Relaxed structures from a DFT study of W(CH3)2 adsorbed on W(110)

They can include metastable forms and reference structures, such as a clean host or a free molecule. Learned potentials proposed many of the starting structures, and made any amorphous part.

A slab (C2H6W65), relaxed in rev-vdW-DF2 with the first 32 atoms held:
73
Lattice="10.9878 0 0 -3.6626 10.3594 0 0 0 25" pbc="T T F"
W 0 0 6
W 2.747 0 6
W 5.494 0 6
W 8.241 0 6
W -0.916 2.59 6
W 1.831 2.59 6
W 4.578 2.59 6
W 7.325 2.59 6
W -1.831 5.18 6
W 0.916 5.18 6
W 3.663 5.18 6
W 6.41 5.18 6
W -2.747 7.769 6
W 0 7.769 6
W 2.747 7.769 6
W 5.494 7.769 6
W 0.916 1.295 8.243
W 3.663 1.295 8.243
W 6.41 1.295 8.243
W 9.156 1.295 8.243
W 0 3.885 8.243
W 2.747 3.885 8.243
W 5.494 3.885 8.243
W 8.241 3.885 8.243
W -0.916 6.475 8.243
W 1.831 6.475 8.243
W 4.578 6.475 8.243
W 7.325 6.475 8.243
W -1.831 9.064 8.243
W 0.916 9.064 8.243
W 3.663 9.064 8.243
W 6.41 9.064 8.243
W 2.747 0 10.488
W 5.489 0.005 10.489
W 8.241 0 10.496
W 1.824 2.594 10.498
W 4.563 2.601 10.496
W 7.318 2.593 10.489
W 10.055 2.565 10.453
W -1.825 5.174 10.498
W 0.916 5.18 10.489
W 3.656 5.186 10.498
W 6.41 5.18 10.488
W -2.732 7.759 10.496
W 0.008 7.765 10.498
W 2.764 7.794 10.453
W 5.501 7.766 10.489
W -3.657 10.354 10.489
W 3.658 1.294 12.648
W 9.155 1.294 12.638
W 5.493 3.89 12.648
W 7.326 6.47 12.648
W -1.826 9.065 12.648
W 3.663 9.066 12.638
W 0.916 1.271 12.653
W 6.404 1.299 12.663
W -0.022 3.854 12.668
W 8.218 3.877 12.653
W 1.853 6.505 12.668
W 4.601 6.482 12.653
W 0.915 9.088 12.653
W 6.415 9.06 12.663
W 2.75 3.883 12.821
W -0.918 6.476 12.821
W 0.915 5.179 14.581
H 3.452 3.384 14.766
H -1.622 6.974 14.765
C 2.61 3.981 15.263
C -0.78 6.377 15.263
H 2.124 3.213 15.895
H 3.172 4.693 15.896
H -1.343 5.664 15.895
H -0.295 7.144 15.896

A slab (C2H6W65), relaxed in rev-vdW-DF2 with the first 32 atoms held:
73
Lattice="10.9878 0 0 -3.6626 10.3594 0 0 0 25" pbc="T T F"
W 0 0 6
W 2.747 0 6
W 5.494 0 6
W 8.241 0 6
W -0.916 2.59 6
W 1.831 2.59 6
W 4.578 2.59 6
W 7.325 2.59 6
W -1.831 5.18 6
W 0.916 5.18 6
W 3.663 5.18 6
W 6.41 5.18 6
W -2.747 7.769 6
W 0 7.769 6
W 2.747 7.769 6
W 5.494 7.769 6
W 0.916 1.295 8.243
W 3.663 1.295 8.243
W 6.41 1.295 8.243
W 9.156 1.295 8.243
W 0 3.885 8.243
W 2.747 3.885 8.243
W 5.494 3.885 8.243
W 8.241 3.885 8.243
W -0.916 6.475 8.243
W 1.831 6.475 8.243
W 4.578 6.475 8.243
W 7.325 6.475 8.243
W -1.831 9.064 8.243
W 0.916 9.064 8.243
W 3.663 9.064 8.243
W 6.41 9.064 8.243
W 2.764 0.025 10.453
W -0.916 2.59 10.488
W 1.826 2.595 10.489
W 4.578 2.59 10.496
W 7.33 2.585 10.489
W 0.9 5.191 10.496
W 3.655 5.183 10.489
W 6.392 5.155 10.453
W 9.149 5.184 10.498
W -2.747 7.769 10.489
W -0.007 7.775 10.498
W 2.747 7.77 10.488
W 5.5 7.764 10.498
W 4.593 10.349 10.495
W -3.655 10.355 10.498
W 1.838 10.356 10.489
W 3.663 1.296 12.637
W 9.161 1.296 12.648
W -0.005 3.884 12.648
W 5.493 3.884 12.638
W 1.83 6.48 12.648
W 3.663 9.06 12.648
W 0.915 1.319 12.653
W 6.415 1.291 12.662
W 2.741 3.889 12.663
W 8.241 3.862 12.652
W 7.303 6.444 12.668
W 4.556 6.467 12.652
W -1.81 9.096 12.667
W 0.938 9.072 12.653
W -0.914 6.473 12.822
W 6.406 9.066 12.821
W -2.746 7.772 14.58
H -0.214 5.97 14.769
H 5.702 9.563 14.765
C -1.054 6.571 15.265
C 6.544 8.966 15.263
H -1.544 5.806 15.897
H -0.49 7.283 15.897
H 5.981 8.252 15.895
H 7.029 9.732 15.897

A slab (C2H6W65), relaxed in rev-vdW-DF2 with the first 32 atoms held:
73
Lattice="10.9878 0 0 -3.6626 10.3594 0 0 0 25" pbc="T T F"
W 0 0 6
W 2.747 0 6
W 5.494 0 6
W 8.241 0 6
W -0.916 2.59 6
W 1.831 2.59 6
W 4.578 2.59 6
W 7.325 2.59 6
W -1.831 5.18 6
W 0.916 5.18 6
W 3.663 5.18 6
W 6.41 5.18 6
W -2.747 7.769 6
W 0 7.769 6
W 2.747 7.769 6
W 5.494 7.769 6
W 0.916 1.295 8.243
W 3.663 1.295 8.243
W 6.41 1.295 8.243
W 9.156 1.295 8.243
W 0 3.885 8.243
W 2.747 3.885 8.243
W 5.494 3.885 8.243
W 8.241 3.885 8.243
W -0.916 6.475 8.243
W 1.831 6.475 8.243
W 4.578 6.475 8.243
W 7.325 6.475 8.243
W -1.831 9.064 8.243
W 0.916 9.064 8.243
W 3.663 9.064 8.243
W 6.41 9.064 8.243
W -0.002 0.004 10.481
W 2.753 0.012 10.496
W -0.908 2.589 10.48
W 1.835 2.596 10.492
W 4.575 2.595 10.501
W 7.304 2.566 10.453
W -1.829 5.207 10.487
W 0.906 5.188 10.506
W 3.672 5.172 10.506
W 6.407 5.152 10.486
W -2.725 7.794 10.453
W 0.003 7.764 10.501
W 2.743 7.764 10.492
W 5.486 7.77 10.48
W 1.825 10.347 10.496
W 4.581 10.355 10.481
W 6.418 1.288 12.629
W 8.28 3.795 12.632
W 7.287 6.565 12.632
W -1.839 9.072 12.629
W 0.922 1.3 12.663
W 3.673 1.306 12.66
W 9.18 1.254 12.666
W 0.017 3.843 12.66
W 2.758 3.891 12.666
W 1.82 6.468 12.666
W 4.561 6.516 12.66
W 0.905 9.053 12.66
W 3.656 9.059 12.663
W 6.386 9.105 12.666
W 5.547 3.926 12.809
W -0.969 6.433 12.809
W 7.783 5.18 14.598
H 4.986 3.825 14.874
H -0.407 6.534 14.875
C 5.94 4.251 15.334
C -1.361 6.109 15.334
H 6.281 3.418 15.976
H 5.526 5.061 15.969
H -0.948 5.299 15.97
H -1.703 6.943 15.975

A slab (C2H6W65), relaxed in rev-vdW-DF2 with the first 32 atoms held:
73
Lattice="10.9878 0 0 -3.6626 10.3594 0 0 0 25" pbc="T T F"
W 0 0 6
W 2.747 0 6
W 5.494 0 6
W 8.241 0 6
W -0.916 2.59 6
W 1.831 2.59 6
W 4.578 2.59 6
W 7.325 2.59 6
W -1.831 5.18 6
W 0.916 5.18 6
W 3.663 5.18 6
W 6.41 5.18 6
W -2.747 7.769 6
W 0 7.769 6
W 2.747 7.769 6
W 5.494 7.769 6
W 0.916 1.295 8.243
W 3.663 1.295 8.243
W 6.41 1.295 8.243
W 9.156 1.295 8.243
W 0 3.885 8.243
W 2.747 3.885 8.243
W 5.494 3.885 8.243
W 8.241 3.885 8.243
W -0.916 6.475 8.243
W 1.831 6.475 8.243
W 4.578 6.475 8.243
W 7.325 6.475 8.243
W -1.831 9.064 8.243
W 0.916 9.064 8.243
W 3.663 9.064 8.243
W 6.41 9.064 8.243
W 2.753 0.009 10.496
W 10.983 0.006 10.487
W 1.827 2.592 10.488
W 4.571 2.587 10.489
W 7.31 2.577 10.476
W 10.065 2.595 10.492
W -1.831 5.199 10.49
W 0.918 5.178 10.488
W 3.675 5.174 10.5
W 6.413 5.154 10.485
W -2.733 7.8 10.45
W 0.006 7.761 10.499
W 2.751 7.763 10.492
W 5.493 7.768 10.49
W 1.832 10.349 10.492
W 4.582 10.356 10.483
W 3.659 1.287 12.646
W 6.419 1.271 12.631
W 2.725 3.882 12.644
W -1.838 9.064 12.637
W 0.913 1.295 12.661
W 9.169 1.271 12.671
W 8.25 3.839 12.724
W 0.005 3.873 12.667
W -0.915 6.458 12.672
W 1.847 6.47 12.661
W 4.602 6.489 12.677
W 7.333 6.538 12.657
W 3.666 9.047 12.662
W 0.915 9.052 12.661
W 6.392 9.098 12.668
W 5.494 3.875 12.761
H 4.6 3.59 14.672
W 7.281 5.086 14.701
C 5.47 4.066 15.243
H 5.838 3.233 15.874
H 4.95 4.817 15.868
H -1.354 6.088 15.882
C 8.752 5.499 16.179
H 9.111 4.54 16.597
H 8.229 6.059 16.981
